Relaxed surfaces of Rb2Mg3Mo6O16 (P63/mmc)

Miller indices refer to the conventional cell with roughly a = 5.8 Å, c = 24.1 Å. A slab's termination, or an adsorbate's site, needn't be the most stable one. Unless it was free, the lattice is the bulk crystal's, which may come from another functional.

A (0001) slab (6 Mg, 12 Mo, 32 O and 4 Rb atoms), relaxed in r2SCAN with the first 30 atoms held:
54
Lattice="5.8042 0 0 -2.9021 5.0266 0 0 0 39.966" pbc="T T F"
Mg 2.902 1.676 13.149
Mg 0 0 13.967
Mg 0 3.351 14.784
O 2.902 1.676 15.101
O 0 1.531 15.388
O -1.576 4.261 15.388
O 1.576 4.261 15.388
Mo 1.63 0.941 16.568
Mo 4.174 0.941 16.568
Mo 2.902 3.144 16.568
O 0 0 17.547
O 2.902 0.059 17.744
O 1.503 2.484 17.744
O 4.302 2.484 17.744
Rb 2.902 1.676 19.983
Rb 0 3.351 19.983
O 2.902 0.059 22.222
O 1.503 2.484 22.222
O 4.302 2.484 22.222
O 0 0 22.419
Mo 1.63 0.941 23.398
Mo 4.174 0.941 23.398
Mo 2.902 3.144 23.398
O 0 1.531 24.578
O -1.576 4.261 24.578
O 1.576 4.261 24.578
O 2.902 1.676 24.865
Mg 0 3.351 25.182
Mg 0 0 26
Mg 2.902 1.676 26.817
Rb 2.902 1.676 8.301
O -1.399 2.543 10.199
O 1.399 2.543 10.199
O 0 4.966 10.199
O 0 0 10.374
Mo 0 1.884 11.364
Mo -1.271 4.085 11.364
Mo 1.271 4.085 11.364
O 1.326 0.766 12.544
O 4.478 0.766 12.544
O 2.902 3.496 12.544
O 0 3.351 12.832
O 0 3.351 27.133
O 1.327 0.766 27.421
O 4.478 0.766 27.421
O 2.902 3.495 27.421
Mo 0 1.882 28.6
Mo -1.272 4.086 28.6
Mo 1.272 4.086 28.6
O 0 0 29.585
O -1.393 2.547 29.783
O 1.393 2.547 29.783
O 0 4.96 29.783
Rb 0 3.351 31.825

A (11-22) slab (24 Mg, 48 Mo, 128 O and 16 Rb atoms), relaxed in r2SCAN:
216
Lattice="10.0532 0 0 0 24.7561 0 0 0 27.1848" pbc="T T F"
O 4.3 3.668 7.72
O 0.725 16.045 7.719
Rb 5.523 6.334 7.949
Rb 9.555 18.71 7.95
O 0.644 1.137 8.087
O 4.382 13.515 8.087
O 5.951 0.893 8.335
O 9.128 13.269 8.334
O 5.339 9.296 8.455
O 9.741 21.674 8.455
Mo 4.655 2.224 8.59
Mo 0.37 14.601 8.589
O 7.796 3.176 8.685
O 7.284 15.554 8.684
O 3.173 7.665 8.754
O 1.855 20.043 8.754
Mo 9.345 2.045 8.904
O 0.411 8.075 8.87
Mo 1.979 9.103 8.94
Mo 5.734 14.423 8.904
O 4.616 20.454 8.87
Mo 3.048 21.481 8.94
O 8.532 10.342 9.136
Mg 6.673 10.749 9.082
O 6.548 22.72 9.135
Mg 8.407 23.128 9.082
O 3.131 10.629 9.254
O 1.896 23.007 9.254
Mg 1.747 0.189 9.434
Mg 9.875 11.726 9.448
Mg 3.279 12.567 9.434
Mg 5.206 24.105 9.449
O 8.507 0.376 9.601
O 6.573 12.754 9.6
O 3.574 0.872 9.687
O 1.452 13.249 9.687
O 7.58 7.762 9.862
Mo 4.304 9.026 9.88
O 7.5 20.14 9.862
Mo 0.723 21.404 9.88
Mo 7 1.838 10.003
Mo 8.08 14.216 10.003
Rb 1.984 5.621 10.203
Rb 3.046 17.997 10.203
O 0.078 3.023 10.263
Mo 9.137 8.844 10.293
O 0.788 10.125 10.251
O 4.949 15.401 10.262
Mo 5.943 21.222 10.293
O 4.239 22.504 10.251
O 5.164 2.866 10.379
O 9.916 15.243 10.379
Rb 8.369 5.226 10.542
Rb 6.712 17.602 10.542
O 5.922 10.122 10.747
O 9.158 22.5 10.746
O 5.839 0.443 11.024
O 9.24 12.82 11.024
O 5.018 7.644 11.15
O 0.009 20.022 11.15
O 0.877 0.346 11.234
O 4.15 12.723 11.233
Mo 9.207 1.517 11.285
O 10.032 7.356 11.289
Mo 5.872 13.895 11.285
O 5.049 19.734 11.289
Mo 6.959 8.556 11.542
Mo 8.121 20.934 11.542
O 7.638 2.656 11.612
O 7.442 15.034 11.611
Mo 4.145 1.501 11.667
O 2.579 2.637 11.736
Mo 0.882 13.879 11.667
O 2.448 15.015 11.735
O 3.558 9.655 11.834
O 1.469 22.033 11.834
O 8.433 9.919 11.943
Mg 1.731 10.248 11.934
O 6.647 22.297 11.943
Mg 3.296 22.627 11.934
Mg 5.004 11.042 12.248
Mg 0.023 23.42 12.248
Mg 8.316 11.812 12.37
Mg 6.764 24.19 12.37
O 8.573 0.044 12.542
O 1.619 12.132 12.492
O 6.506 12.422 12.542
O 3.408 24.51 12.492
O 7.593 7.016 12.589
O 7.487 19.394 12.588
O 2.546 7.025 12.672
O 2.481 19.403 12.671
Mo 1.921 1.165 12.838
Mo 9.144 8.164 12.759
Mo 3.106 13.542 12.837
Mo 5.936 20.542 12.759
O 0.052 2.123 13.057
Mo 4.098 8.134 13.083
O 4.974 14.501 13.056
Mo 0.928 20.512 13.082
O 4.965 2.344 13.181
O 5.83 9.273 13.169
O 0.062 14.722 13.18
O 9.25 21.652 13.168
O 0.819 9.269 13.34
O 4.208 21.647 13.34
Rb 3.092 4.488 13.593
Rb 6.77 4.488 13.592
Rb 1.935 16.866 13.592
Rb 8.31 16.866 13.592
O 4.208 12.085 13.845
O 0.818 24.463 13.845
O 4.965 6.632 14.005
O 9.25 12.081 14.016
O 0.062 19.01 14.004
O 5.83 24.458 14.016
Mo 4.098 0.842 14.102
O 0.052 6.853 14.128
Mo 0.928 13.22 14.102
O 4.975 19.231 14.128
Mo 1.921 7.812 14.348
Mo 3.106 20.189 14.347
Mo 9.144 0.812 14.426
Mo 5.936 13.19 14.426
O 2.546 1.951 14.514
O 2.48 14.329 14.513
O 7.592 1.96 14.597
O 8.573 8.932 14.643
O 7.487 14.338 14.596
O 6.507 21.31 14.643
O 3.408 9.222 14.693
O 1.619 21.6 14.693
Mg 6.764 9.542 14.815
Mg 8.316 21.92 14.815
Mg 0.023 10.312 14.937
Mg 5.004 22.69 14.936
O 6.647 11.435 15.242
O 8.432 23.813 15.242
Mg 3.296 11.106 15.25
Mg 1.731 23.484 15.251
O 2.579 6.339 15.449
O 1.469 11.699 15.351
O 2.448 18.717 15.448
O 3.557 24.077 15.35
Mo 4.145 7.475 15.518
Mo 0.882 19.853 15.518
Mo 6.958 0.42 15.643
O 7.638 6.32 15.574
Mo 8.121 12.798 15.643
O 7.442 18.698 15.573
O 10.031 1.62 15.896
Mo 9.208 7.459 15.9
O 5.048 13.998 15.895
Mo 5.872 19.837 15.9
O 5.018 1.332 16.035
O 0.877 8.631 15.951
O 0.009 13.71 16.035
O 4.15 21.008 15.951
O 5.84 8.534 16.161
O 9.24 20.911 16.161
O 9.158 11.232 16.438
O 5.921 23.61 16.438
Rb 8.367 3.752 16.643
Rb 6.71 16.128 16.643
O 5.164 6.111 16.806
O 9.916 18.488 16.805
Mo 9.137 0.132 16.892
O 0.078 5.953 16.923
O 4.239 11.229 16.933
Mo 5.942 12.51 16.891
O 4.948 18.331 16.922
O 0.787 23.606 16.933
Rb 1.981 3.357 16.982
Rb 3.043 15.733 16.982
Mo 7 7.138 17.182
Mo 8.08 19.516 17.181
O 7.579 1.214 17.323
Mo 0.723 12.328 17.305
O 7.5 13.592 17.323
Mo 4.303 24.706 17.305
O 3.574 8.105 17.498
O 1.453 20.482 17.497
O 8.507 8.6 17.584
O 6.573 20.978 17.584
Mg 5.205 9.628 17.736
Mg 9.874 22.006 17.736
Mg 1.747 8.787 17.751
Mg 3.279 21.165 17.751
O 1.895 10.725 17.931
O 3.131 23.103 17.93
O 6.548 11.012 18.049
O 8.531 23.39 18.049
Mg 8.407 10.605 18.103
Mg 6.672 22.983 18.103
Mo 3.048 12.251 18.244
Mo 1.979 24.629 18.244
O 0.411 0.9 18.315
Mo 9.346 6.931 18.281
O 4.615 13.279 18.315
Mo 5.735 19.309 18.281
O 3.172 1.311 18.431
O 1.854 13.689 18.431
O 7.796 5.8 18.5
O 7.284 18.178 18.5
Mo 4.656 6.753 18.596
Mo 0.372 19.13 18.595
O 9.741 12.058 18.73
O 5.338 24.436 18.73
O 5.952 8.085 18.851
O 9.128 20.461 18.85
O 0.645 7.839 19.098
O 4.382 20.217 19.098
Rb 5.524 2.644 19.235
Rb 9.556 15.02 19.236
O 4.302 5.309 19.466
O 0.727 17.686 19.465

A (10-12) slab (18 Mg, 36 Mo, 96 O and 12 Rb atoms), relaxed in r2SCAN:
162
Lattice="5.8042 0 0 0 26.0814 0 0 0 29.1431" pbc="T T F"
O 2.902 19.475 7.822
Mo 0 12.676 8.035
O 2.902 22.537 8.009
O 0 22.118 8.098
Mg 0 8.89 8.201
Mo 1.68 20.934 8.264
Mo 4.124 20.934 8.264
O 0 19.547 8.437
Rb 0 3.087 8.475
O 0 5.685 8.503
Rb 2.902 16.906 8.5
O 0 10.782 8.604
O 1.447 0.04 8.727
O 4.357 0.04 8.727
O 1.499 8.032 8.817
O 4.305 8.032 8.817
O 1.415 13.581 8.796
O 4.389 13.581 8.796
O 2.902 5.556 8.9
Mg 2.902 24.5 8.9
O 2.902 11.088 8.97
Mo 0 25.589 9.609
Mo 1.324 6.325 9.795
Mo 4.481 6.325 9.795
Mg 2.902 9.029 9.754
Mo 1.323 11.834 9.957
Mo 4.481 11.834 9.957
Mg 0 22.571 10.097
O 1.37 24.008 10.122
O 4.434 24.008 10.122
O 1.311 20.931 10.181
O 4.493 20.931 10.181
Rb 0 15.438 10.447
Mo 0 19.324 10.548
O 1.403 17.982 10.581
O 4.401 17.982 10.581
Rb 2.902 2.371 10.721
O 1.354 4.576 10.798
O 4.45 4.576 10.798
O 2.902 7.169 10.849
O 0 7.353 11.074
O 1.555 10.163 11.062
O 4.25 10.163 11.062
O 0 12.698 11.133
O 2.902 12.441 11.176
Mg 2.902 21.061 11.235
O 0 25.651 11.63
Mg 0 9.178 11.693
O 2.902 25.774 11.728
Mo 0 5.425 11.827
Mo 1.636 24.34 12.098
Mo 4.169 24.34 12.098
O 2.902 22.718 12.188
O 0 23.044 12.151
Mo 1.273 18.336 12.515
Mo 4.532 18.336 12.515
O 2.902 19.658 12.519
O 0 19.977 12.51
Mo 2.902 10.795 12.581
Mg 2.902 7.05 12.742
O 0 16.891 12.779
O 2.902 17.053 12.913
O 2.902 3.687 13.275
O 0 3.876 13.311
O 1.327 6.158 13.369
O 4.478 6.158 13.369
O 2.902 8.894 13.396
Rb 0 14.016 13.545
Mg 0 21.69 13.489
O 0 9.123 13.62
O 1.5 11.642 13.596
O 4.304 11.642 13.596
Rb 2.902 1.102 14.002
O 1.506 24.781 14.002
O 4.298 24.781 14.002
Mo 2.902 23.447 14.11
Mo 1.624 4.476 14.516
Mo 4.18 4.476 14.516
Mg 0 7.228 14.572
Mo 1.624 9.98 14.627
Mo 4.18 9.98 14.627
O 1.567 18.665 14.557
O 4.237 18.665 14.557
Mg 2.902 20.269 14.572
O 1.567 21.872 14.586
O 4.237 21.872 14.586
Mo 2.902 17.091 15.034
Rb 2.902 13.354 15.141
O 1.506 15.757 15.141
O 4.298 15.757 15.141
O 1.5 2.814 15.547
O 4.304 2.814 15.547
O 0 5.333 15.524
Rb 0 0.441 15.598
O 2.902 5.563 15.747
Mg 0 18.848 15.654
O 1.327 8.299 15.774
O 4.478 8.299 15.774
O 0 10.58 15.833
O 2.902 10.77 15.868
O 2.902 23.485 16.23
Mg 2.902 7.406 16.401
O 0 23.647 16.364
Mo 2.902 3.661 16.562
O 0 20.561 16.633
O 2.902 20.88 16.624
Mo 1.273 22.202 16.628
Mo 4.532 22.202 16.628
Mo 1.636 16.197 17.045
Mo 4.169 16.197 17.045
O 0 17.494 16.992
O 2.902 17.82 16.955
Mo 0 9.032 17.316
Mg 0 5.279 17.45
O 2.902 14.763 17.415
O 0 14.887 17.513
Mg 2.902 19.476 17.908
O 0 1.758 18.01
O 2.902 2.015 17.967
O 1.555 4.294 18.082
O 4.25 4.294 18.082
O 0 7.103 18.07
O 2.902 7.288 18.294
O 1.354 9.88 18.345
O 4.45 9.88 18.345
Rb 2.902 12.086 18.422
Mo 0 21.213 18.595
O 1.403 22.556 18.562
O 4.401 22.556 18.562
Rb 0 25.1 18.696
O 1.37 16.529 19.021
O 4.434 16.529 19.021
Mg 0 17.966 19.046
O 1.311 19.607 18.962
O 4.493 19.607 18.962
Mo 1.323 2.622 19.186
Mo 4.481 2.622 19.186
Mo 1.324 8.131 19.348
Mo 4.481 8.131 19.348
Mg 2.902 5.427 19.389
Mo 0 14.949 19.534
O 2.902 3.368 20.173
O 2.902 8.9 20.243
Mg 2.902 16.038 20.243
O 1.415 0.876 20.347
O 4.389 0.876 20.347
O 1.499 6.425 20.327
O 4.305 6.425 20.327
O 1.447 14.416 20.416
O 4.357 14.416 20.416
O 0 3.674 20.539
O 0 8.772 20.641
Rb 2.902 23.632 20.643
Rb 0 11.369 20.668
O 0 20.991 20.706
Mg 0 5.566 20.942
Mo 1.68 19.604 20.88
Mo 4.124 19.604 20.88
O 0 18.42 21.046
Mo 0 1.781 21.108
O 2.902 18 21.134
O 2.902 21.062 21.321

A (0001) slab (12 Mg, 24 Mo, 64 O and 8 Rb atoms), relaxed in r2SCAN:
108
Lattice="5.8042 0 0 0 10.0532 0 0 0 39.966" pbc="T T F"
Rb 0 1.423 8.211
Rb 0 6.683 8.31
O 1.387 2.567 10.204
O 4.417 2.567 10.204
O 0 4.985 10.197
O 1.504 7.61 10.187
O 4.3 7.61 10.187
O 2.902 10.036 10.18
O 0 0.044 10.38
O 2.902 5.057 10.377
Mo 0 1.924 11.418
Mo 1.278 4.107 11.359
Mo 4.526 4.107 11.359
Mo 2.902 6.945 11.354
Mo 1.643 9.154 11.354
Mo 4.161 9.154 11.354
O 2.902 3.531 12.547
O 1.578 5.831 12.532
O 4.227 5.831 12.532
O 0 8.559 12.532
O 1.329 0.797 12.562
O 4.475 0.797 12.562
O 0 3.417 12.846
O 2.902 8.412 12.821
Mg 0 6.74 13.141
Mg 2.902 1.713 13.157
Mg 0 0.022 13.969
Mg 2.902 5.069 13.961
Mg 0 3.389 14.795
Mg 2.902 8.415 14.776
O 2.902 1.713 15.105
O 0 6.739 15.097
O 0 1.566 15.389
O 1.578 4.299 15.388
O 4.226 4.299 15.388
O 2.902 6.596 15.384
O 1.328 9.322 15.389
O 4.476 9.322 15.389
Mo 1.63 0.977 16.569
Mo 4.174 0.977 16.569
Mo 2.902 3.182 16.57
Mo 1.272 6.005 16.565
Mo 4.532 6.005 16.565
Mo 0 8.207 16.567
O 0 0.036 17.547
O 2.902 5.065 17.546
O 2.902 0.096 17.745
O 1.502 2.52 17.745
O 4.302 2.52 17.745
O 0 5.122 17.74
O 1.399 7.546 17.743
O 4.405 7.546 17.743
Rb 2.902 1.712 19.985
Rb 0 3.388 19.984
Rb 0 6.738 19.981
Rb 2.902 8.414 19.982
O 2.902 0.096 22.226
O 1.503 2.519 22.223
O 4.301 2.519 22.223
O 0 5.123 22.221
O 1.4 7.547 22.221
O 4.404 7.547 22.221
O 0 0.038 22.42
O 2.902 5.062 22.419
Mo 1.63 0.978 23.401
Mo 4.175 0.978 23.401
Mo 2.902 3.181 23.399
Mo 1.272 6.004 23.397
Mo 4.532 6.004 23.397
Mo 0 8.208 23.396
O 0 1.57 24.582
O 1.574 4.296 24.577
O 4.23 4.296 24.577
O 2.902 6.593 24.577
O 1.324 9.325 24.578
O 4.48 9.325 24.578
O 2.902 1.713 24.869
O 0 6.74 24.861
Mg 0 3.388 25.19
Mg 2.902 8.416 25.171
Mg 0 0.042 26.005
Mg 2.902 5.048 25.997
Mg 2.902 1.713 26.825
Mg 0 6.739 26.809
O 0 3.386 27.145
O 2.902 8.444 27.12
O 1.324 0.804 27.434
O 4.48 0.804 27.434
O 2.902 3.532 27.434
O 1.573 5.824 27.404
O 4.231 5.824 27.404
O 0 8.558 27.419
Mo 2.902 6.951 28.548
Mo 0 1.918 28.612
Mo 1.259 4.127 28.612
Mo 4.545 4.127 28.612
Mo 1.624 9.134 28.607
Mo 4.18 9.134 28.607
O 0 0.031 29.589
O 2.902 5.071 29.586
O 1.398 2.583 29.779
O 4.406 2.583 29.779
O 0 5.01 29.786
O 1.515 7.593 29.762
O 4.289 7.593 29.762
O 2.902 10.011 29.769
Rb 2.902 1.657 31.656
Rb 2.902 6.45 31.755

A (10-11) slab (18 Mg, 36 Mo, 96 O and 12 Rb atoms), relaxed in r2SCAN with the first 66 atoms held:
162
Lattice="5.8042 0 0 2.9021 24.5854 0 0 0 30.6612" pbc="T T F"
Mo 5.804 0.876 12.019
O 5.804 9.298 12.277
O 1.4 6.546 12.528
O 4.405 6.546 12.528
O 5.804 18.845 12.499
O 2.902 19.025 12.597
Mg 5.804 11.208 12.676
Rb 2.902 4.177 12.919
O 4.228 24.078 12.87
O 7.38 24.078 12.87
Mo 2.902 12.913 13.243
Mg 2.902 22.53 13.329
Mo 5.804 7.562 13.415
Rb 5.804 16.298 13.739
O 4.228 20.982 13.788
O 7.38 20.982 13.788
Mg 2.902 9.266 13.982
O 5.804 1.449 14.061
O 4.302 13.928 14.131
O 7.307 13.928 14.131
O 2.902 1.63 14.16
O 2.902 11.177 14.381
O 5.804 11.428 14.581
Mo 2.902 19.599 14.64
O 1.326 8.489 14.749
O 4.478 8.489 14.749
Mo 1.63 0.298 14.782
Mo 4.174 0.298 14.782
Mg 5.804 21.388 14.802
O 4.302 18.313 15.046
O 7.307 18.313 15.046
O 2.902 6.014 15.075
O 5.804 6.219 15.057
O 2.902 23.608 15.119
O 5.804 23.298 15.201
Mo 1.63 12.462 15.4
Mo 4.174 12.462 15.4
Rb 2.902 15.955 15.379
Mg 5.804 9.723 15.789
Rb 2.902 3.491 16.199
Mo 1.63 6.985 16.179
Mo 4.174 6.985 16.179
O 2.902 20.734 16.377
O 1.503 1.134 16.533
O 4.302 1.134 16.533
O 5.804 13.228 16.521
O 2.902 13.433 16.503
O 5.804 20.424 16.46
O 1.326 10.958 16.829
O 4.478 10.958 16.829
Mo 4.174 19.148 16.797
Mo 7.434 19.148 16.797
Mg 2.902 22.645 16.777
Mo 5.804 24.433 16.939
O 5.804 8.019 16.998
O 2.902 8.27 17.198
O 1.503 5.518 17.448
O 4.302 5.518 17.448
O 2.902 17.817 17.419
O 5.804 17.997 17.518
Mg 2.902 10.181 17.597
Rb 5.804 3.149 17.84
O 4.478 23.05 17.791
O 7.13 23.05 17.791
Mo 5.804 11.885 18.164
Mg 5.804 21.502 18.25
Rb 1.713 2.71 6.91
O 4.478 9.298 7.8
O 1.437 0.282 8.071
Mo 5.792 13.957 8.461
Mg 5.449 23.377 8.579
Rb 2.894 17.461 8.695
O 4.349 21.822 8.942
O 6.891 22.038 8.853
O 5.669 2.498 9.025
Mo 3.25 8.776 8.96
Mg 5.7 10.262 9.012
O 7.246 14.983 9.021
O 4.353 14.992 9.05
O 2.857 2.356 9.23
O 5.777 12.159 9.396
O 1.592 9.587 9.686
O 2.888 12.525 9.674
Mo 1.185 1.204 9.76
Mo 5.736 20.742 9.785
Mg 2.73 22.379 9.773
Mo 4.399 1.368 9.991
O 5.819 7.113 10.092
O 2.956 7.238 10.117
O 4.402 19.316 10.126
O 7.16 19.387 10.067
O 5.82 24.571 10.169
O 8.535 24.295 10.301
Mo 4.478 13.475 10.482
Mo 7.092 13.479 10.481
Rb 5.821 16.987 10.527
Rb 5.905 4.552 10.813
Mg 2.84 10.846 10.862
Mo 1.26 8.022 11.277
Mo 4.533 8.008 11.257
O 1.399 2.115 11.528
O 5.783 14.504 11.544
O 2.873 21.437 11.517
O 5.769 21.767 11.496
O 4.426 2.259 11.62
O 2.886 14.279 11.593
O 1.544 12.001 11.893
O 4.231 11.981 11.884
Mo 4.501 20.158 11.886
Mo 7.076 20.173 11.869
Mg 5.805 23.684 11.869
O 2.889 9.104 12.026
Mo 2.914 6.569 18.361
O 4.489 19.945 18.704
O 7.161 19.957 18.709
Mg 5.862 8.228 18.91
O 1.503 12.55 18.928
Rb 2.789 15.043 18.89
O 2.906 0.355 19.015
O 4.49 12.898 19.1
O 6.052 10.196 19.278
O 5.621 0.69 19.389
O 3.053 10.413 19.509
Mo 5.837 18.588 19.531
O 4.276 7.45 19.608
O 1.634 7.467 19.639
Mg 2.936 20.279 19.75
Mo 4.167 23.816 19.671
Mo 7.439 23.778 19.665
O 5.851 4.982 20.04
O 2.941 5.212 19.983
O 7.168 17.125 19.951
O 4.473 17.159 19.97
O 5.765 22.484 19.966
O 2.903 22.165 20.123
Mo 4.633 11.376 20.364
Mo 1.471 11.337 20.602
Mg 3.024 8.633 20.736
Mo 1.388 5.821 21.23
Mo 4.512 5.831 21.221
O 2.925 12.327 21.244
O 5.908 19.691 21.375
Mo 7.203 18.036 21.537
Mo 4.485 18.097 21.545
O 2.918 19.362 21.469
O 1.392 0.075 21.573
O 1.563 9.834 21.643
O 4.414 9.885 21.604
O 5.938 12.298 21.597
Rb 5.772 2.482 21.704
Mg 5.985 21.687 21.692
Mo 3.31 23.156 21.834
O 7.238 23.49 21.816
O 2.952 6.961 21.875
O 5.854 7.054 22.076
O 2.957 16.968 22.148
Mg 5.837 8.91 22.289
O 1.547 4.59 22.383
O 4.33 4.618 22.389
Rb 4.396 14.484 22.408
O 5.828 17.198 22.632
O 4.333 21.943 22.679

A (10-10) slab (18 Mg, 36 Mo, 96 O and 12 Rb atoms), relaxed in r2SCAN:
162
Lattice="5.8042 0 0 0 24.066 0 0 0 30.9797" pbc="T T F"
O 0 10.006 7.504
O 2.902 8.656 7.709
O 2.902 3.199 7.824
Mg 0 12.072 8.222
O 0 3.584 8.265
Rb 2.902 5.965 8.407
O 1.257 13.449 8.735
O 4.547 13.449 8.735
Mo 1.613 9.627 8.845
Mo 4.191 9.627 8.845
O 1.352 22.301 8.813
O 4.452 22.301 8.813
Mo 1.531 2.622 9.075
Mo 4.273 2.622 9.075
Rb 2.902 18.323 9.346
O 0 1.392 9.449
Mg 2.902 23.124 9.546
O 2.902 1.096 9.593
O 2.902 11.032 9.585
Mg 2.902 13.054 9.551
O 0 10.695 9.698
Mo 0 21.597 9.792
Mo 0 14.501 9.881
O 1.536 8.292 10.155
O 4.268 8.292 10.155
O 1.585 3.914 10.385
O 4.22 3.914 10.385
O 1.391 15.775 10.438
O 4.413 15.775 10.438
O 1.376 20.211 10.568
O 4.429 20.211 10.568
Mo 2.902 9.49 11.035
Mo 2.902 2.545 11.131
Rb 0 6.047 11.138
Mg 0 0.721 11.278
O 0 22.863 11.331
O 0 13.176 11.37
O 2.902 13.473 11.444
Rb 0 18.039 11.389
Mg 0 11.267 11.472
O 2.902 22.576 11.465
Mo 1.286 14.659 12.047
Mo 4.518 14.659 12.047
Mo 1.277 21.364 12.077
Mo 4.527 21.364 12.077
O 1.561 1.362 12.212
O 4.244 1.362 12.212
O 1.609 10.587 12.173
O 4.195 10.587 12.173
O 0 8.248 12.938
O 2.902 8.432 12.862
O 0 15.819 12.928
O 2.902 3.516 12.992
O 0 3.7 13
Mg 2.902 12.034 12.97
O 2.902 15.625 12.979
O 0 20.241 13.021
Mg 2.902 23.978 12.967
O 2.902 20.407 13.072
O 1.569 13.444 13.729
O 4.236 13.444 13.729
O 1.591 22.594 13.81
O 4.213 22.594 13.81
Mo 1.273 2.543 13.913
Mo 4.531 2.543 13.913
Mo 1.275 9.388 13.871
Mo 4.53 9.388 13.871
O 2.902 1.371 14.502
Rb 0 5.97 14.53
O 2.902 10.576 14.461
O 0 10.865 14.582
O 0 1.087 14.671
Mg 0 12.821 14.661
Rb 0 18.035 14.717
Mg 0 23.189 14.679
Mo 2.902 14.613 14.873
Mo 2.902 21.428 14.901
O 1.397 3.744 15.438
O 4.407 3.744 15.438
O 1.397 8.202 15.379
O 4.407 8.202 15.379
O 1.505 15.777 15.542
O 4.299 15.777 15.542
O 1.505 20.235 15.6
O 4.299 20.235 15.6
Mo 0 2.58 16.107
Mo 0 9.395 16.078
Mg 2.902 0.788 16.319
Rb 2.902 6.002 16.263
Mg 2.902 11.156 16.301
O 2.902 13.12 16.309
Rb 2.902 18.003 16.449
O 2.902 22.898 16.398
O 0 13.404 16.478
O 0 22.609 16.518
Mo 1.629 14.576 17.067
Mo 4.175 14.576 17.067
Mo 1.628 21.421 17.108
Mo 4.177 21.421 17.108
O 1.311 10.561 17.169
O 4.493 10.561 17.169
O 1.334 1.411 17.251
O 4.471 1.411 17.251
O 0 8.374 17.908
Mg 0 0.001 18.01
O 0 3.592 18
O 2.902 8.208 17.959
Mg 0 11.945 18.013
O 0 15.549 17.988
O 2.902 15.733 17.98
O 2.902 20.281 18.042
O 2.902 3.786 18.052
O 0 20.465 18.118
O 1.341 13.395 18.768
O 4.463 13.395 18.768
O 1.293 22.62 18.807
O 4.511 22.62 18.807
Mo 1.616 2.626 18.932
Mo 4.188 2.626 18.932
Mo 1.625 9.331 18.903
Mo 4.179 9.331 18.903
O 0 1.44 19.536
O 0 10.543 19.515
Mg 2.902 23.3 19.508
O 2.902 1.143 19.61
Rb 2.902 6.006 19.591
O 2.902 10.83 19.649
Mg 2.902 12.754 19.702
Mo 0 14.578 19.849
Rb 2.902 18.08 19.842
Mo 0 21.523 19.945
O 1.527 8.178 20.411
O 4.278 8.178 20.411
O 1.511 3.742 20.542
O 4.293 3.742 20.542
O 1.317 15.947 20.595
O 4.487 15.947 20.595
O 1.366 20.325 20.825
O 4.438 20.325 20.825
Mo 2.902 2.467 21.099
Mo 2.902 9.564 21.188
O 2.902 22.728 21.282
Mg 0 1.021 21.429
Mg 0 11.091 21.434
O 0 13.129 21.387
O 0 23.065 21.395
O 2.902 13.425 21.531
Rb 0 6.29 21.633
Mo 1.371 14.655 21.904
Mo 4.433 14.655 21.904
Mo 1.289 21.66 22.135
Mo 4.516 21.66 22.135
O 1.645 1.416 22.244
O 4.159 1.416 22.244
O 1.55 10.268 22.166
O 4.254 10.268 22.166
Rb 0 17.998 22.573
O 2.902 15.617 22.715
Mg 2.902 0.039 22.758
O 0 15.232 23.156
O 0 20.689 23.271
O 2.902 22.039 23.476
